Relaxed structures: Pa-3 ZnSe2(100) on Pm-3m KHgF3(100)

1 cell of ZnSe2(100) on 2 of KHgF3(100), with [001] along [011]; the film is strained by +1.6% and +1.6% in the plane and −1.3% along its normal. The learned potential PET-MAD placed the film on the substrate, for up to three pairs of terminations. DFT then relaxed up to 6 Å on each side of the interface, with the rest of the substrate held and the rest of the film rigid, and the same atoms of each slab alone.

The interface (30 F, 10 Hg, 10 K, 32 Se and 16 Zn atoms), relaxed in r2SCAN+rVV10:
98
Lattice="4.5102 4.5102 0 -4.5102 4.5102 0 0 0 60.48" pbc="T T F"
F -2.383 2.967 7.811
F 2.127 2.967 7.811
K -0.119 4.198 8.171
K -0.118 8.708 8.171
F -0.188 1.912 9.566
F -0.188 6.422 9.566
Hg 2.063 2.162 9.884
Hg 2.063 6.672 9.884
F -2.755 4.448 10.412
F 1.755 4.448 10.412
F -1.782 2.24 12.056
F -1.782 6.75 12.056
K -0.283 4.516 12.216
K 4.227 4.516 12.216
Hg -2.255 2.255 14.284
F 0 2.255 14.284
Hg 2.255 2.255 14.284
F -2.255 4.51 14.284
F 2.255 4.51 14.284
F 0 6.765 14.284
K 0 0 16.539
F -2.255 2.255 16.539
F 2.255 2.255 16.539
K 0 4.51 16.539
Hg -2.255 2.255 18.794
F 0 2.255 18.794
Hg 2.255 2.255 18.794
F -2.255 4.51 18.794
F 2.255 4.51 18.794
F 0 6.765 18.794
K 0 0 21.049
F -2.255 2.255 21.049
F 2.255 2.255 21.049
K 0 4.51 21.049
Hg -2.255 2.255 23.304
F 0 2.255 23.304
Hg 2.255 2.255 23.304
F -2.255 4.51 23.304
F 2.255 4.51 23.304
F 0 6.765 23.304
K -4.362 4.599 25.216
K 0.092 4.657 25.221
F -2.024 6.048 25.546
F 1.54 6.994 25.548
F -0.017 2.396 26.37
F 2.401 4.489 26.37
Hg 1.987 2.382 27.457
Hg 2.385 6.495 27.458
F -3.664 4.639 28.305
F 0.147 5.339 28.308
Se -1.095 2.397 29.659
Se 2.415 3.4 29.66
Zn -4.19 4.571 30.132
Zn 0.078 4.813 30.136
Se -2.09 5.933 30.966
Se 1.44 6.915 30.967
Se 0.156 3.691 32.638
Se 3.707 4.65 32.639
Zn -2.076 2.38 33.361
Zn 2.397 2.416 33.36
Se -3.385 4.647 34.013
Se 0.156 5.62 34.01
Se -1.122 2.408 35.743
Se 2.415 3.371 35.742
Zn -4.347 4.656 36.421
Zn 0.164 4.656 36.421
Se -2.085 5.938 37.102
Se 1.448 6.904 37.105
Se 0.172 3.68 38.841
Se 3.704 4.647 38.839
Zn -2.089 2.404 39.522
Zn -2.086 6.907 39.521
Se -3.376 4.662 40.2
Se 0.163 5.624 40.201
Se -1.122 2.408 41.941
Se 2.415 3.371 41.94
Zn -4.347 4.656 42.619
Zn 0.164 4.656 42.619
Se -2.085 5.938 43.3
Se 1.448 6.904 43.303
Se 0.172 3.68 45.039
Se 3.704 4.647 45.037
Zn -2.089 2.404 45.72
Zn -2.086 6.907 45.719
Se -3.376 4.662 46.398
Se 0.163 5.624 46.399
Se -1.107 2.397 48.116
Se 2.421 3.384 48.117
Zn 0.097 0.169 48.884
Zn 0.191 4.582 48.88
Se -2.087 5.908 49.399
Se 1.42 6.908 49.401
Se 0.229 3.73 51.374
Se 3.749 4.716 51.374
Zn -2.212 2.641 51.687
Zn -1.848 6.779 51.69
Se -3.249 4.752 52.642
Se 0.266 5.754 52.642

The strained slab of Pa-3 ZnSe2(100) alone (32 Se and 16 Zn atoms), relaxed in r2SCAN+rVV10:
48
Lattice="4.5102 4.5102 0 -4.5102 4.5102 0 0 0 38.4" pbc="T T F"
Se -1.046 2.501 7.593
Se 2.518 3.446 7.594
Zn -0.019 0.422 8.581
Zn 0.439 4.473 8.582
Se -2.073 5.955 8.9
Se 1.463 6.93 8.899
Se 0.155 3.628 10.867
Se 3.644 4.647 10.866
Zn -2.193 2.393 11.388
Zn -2.1 6.809 11.389
Se -3.386 4.618 12.147
Se 0.128 5.62 12.146
Se -1.149 2.38 13.874
Se 2.388 3.343 13.873
Zn -4.374 4.628 14.552
Zn 0.137 4.628 14.553
Se -2.112 5.91 15.233
Se 1.421 6.876 15.236
Se 0.145 3.652 16.972
Se 3.676 4.62 16.97
Zn -2.116 2.376 17.653
Zn -2.113 6.879 17.653
Se -3.403 4.634 18.332
Se 0.135 5.596 18.332
Se -1.149 2.38 20.072
Se 2.388 3.343 20.071
Zn -4.374 4.628 20.751
Zn 0.137 4.628 20.751
Se -2.112 5.91 21.431
Se 1.421 6.876 21.434
Se 0.145 3.652 23.171
Se 3.676 4.62 23.168
Zn -2.116 2.376 23.851
Zn -2.113 6.879 23.851
Se -3.403 4.634 24.53
Se 0.135 5.596 24.53
Se -1.134 2.369 26.247
Se 2.393 3.356 26.249
Zn 0.069 0.141 27.015
Zn 0.164 4.554 27.012
Se -2.115 5.88 27.53
Se 1.392 6.88 27.532
Se 0.202 3.703 29.506
Se 3.722 4.688 29.505
Zn -2.239 2.613 29.819
Zn -1.876 6.751 29.821
Se -3.276 4.724 30.773
Se 0.239 5.726 30.773

The interface (30 F, 10 Hg, 10 K, 32 Se and 16 Zn atoms), relaxed in r2SCAN+rVV10:
98
Lattice="4.5102 4.5102 0 -4.5102 4.5102 0 0 0 60.48" pbc="T T F"
Hg 2.244 2.246 7.834
Hg 2.244 6.756 7.834
F -2.27 4.5 7.942
F 2.241 4.5 7.942
F -0.011 2.241 7.965
F -0.011 6.752 7.965
K -0.006 4.496 9.987
K -0.006 9.007 9.987
F -2.257 6.761 10.113
F 2.253 6.761 10.113
Hg -2.255 2.255 12.358
F 0 2.255 12.358
Hg 2.255 2.255 12.358
F -2.255 4.51 12.358
F 2.255 4.51 12.358
F 0 6.765 12.358
K 0 0 14.613
F -2.255 2.255 14.613
F 2.255 2.255 14.613
K 0 4.51 14.613
Hg -2.255 2.255 16.868
F 0 2.255 16.868
Hg 2.255 2.255 16.868
F -2.255 4.51 16.868
F 2.255 4.51 16.868
F 0 6.765 16.868
K 0 0 19.123
F -2.255 2.255 19.123
F 2.255 2.255 19.123
K 0 4.51 19.123
Hg -2.255 2.255 21.378
F 0 2.255 21.378
Hg 2.255 2.255 21.378
F -2.255 4.51 21.378
F 2.255 4.51 21.378
F 0 6.765 21.378
K -4.329 4.538 23.278
K 0.032 4.69 23.281
F -2.146 6.243 23.624
F 1.737 6.869 23.624
F -0.207 1.891 25.403
F 1.904 4.291 25.404
Hg -2.456 6.539 25.872
Hg 2.041 6.553 25.872
F -2.586 4.295 26.076
F -0.204 6.418 26.073
K -0.142 3.996 27.154
K 4.01 4.354 27.153
F -1.578 2.109 28.128
F 2.124 2.917 28.129
Se -3.219 4.671 29.628
Se 0.177 5.786 29.63
Zn -2.051 2.388 30.113
Zn 2.404 2.443 30.113
Se 0.186 3.728 30.809
Se 3.744 4.68 30.809
Se -2.114 5.96 32.621
Se 1.468 6.891 32.623
Zn -4.347 4.63 33.266
Zn 0.138 4.658 33.265
Se -1.115 2.4 33.989
Se 2.418 3.378 33.986
Se -3.37 4.671 35.702
Se 0.167 5.634 35.701
Zn -2.084 2.409 36.38
Zn -2.084 6.919 36.38
Se 0.177 3.691 37.061
Se 3.71 4.657 37.064
Se -2.076 5.943 38.8
Se 1.455 6.91 38.798
Zn -4.337 4.667 39.481
Zn 0.176 4.66 39.48
Se -1.114 2.415 40.159
Se 2.425 3.377 40.16
Se -3.37 4.671 41.9
Se 0.167 5.634 41.899
Zn -2.084 2.409 42.578
Zn -2.084 6.919 42.578
Se 0.177 3.691 43.259
Se 3.71 4.657 43.262
Se -2.076 5.943 44.998
Se 1.455 6.91 44.996
Zn -4.337 4.667 45.679
Zn 0.176 4.66 45.678
Se -1.114 2.415 46.358
Se 2.425 3.377 46.358
Se -3.355 4.66 48.075
Se 0.173 5.647 48.076
Zn -2.151 2.432 48.843
Zn -2.057 6.845 48.84
Se 0.175 3.661 49.358
Se 3.682 4.661 49.36
Se -2.019 5.994 51.333
Se 1.501 6.979 51.333
Zn 0.05 0.394 51.646
Zn 0.414 4.532 51.649
Se -0.987 2.505 52.601
Se 2.528 3.507 52.601
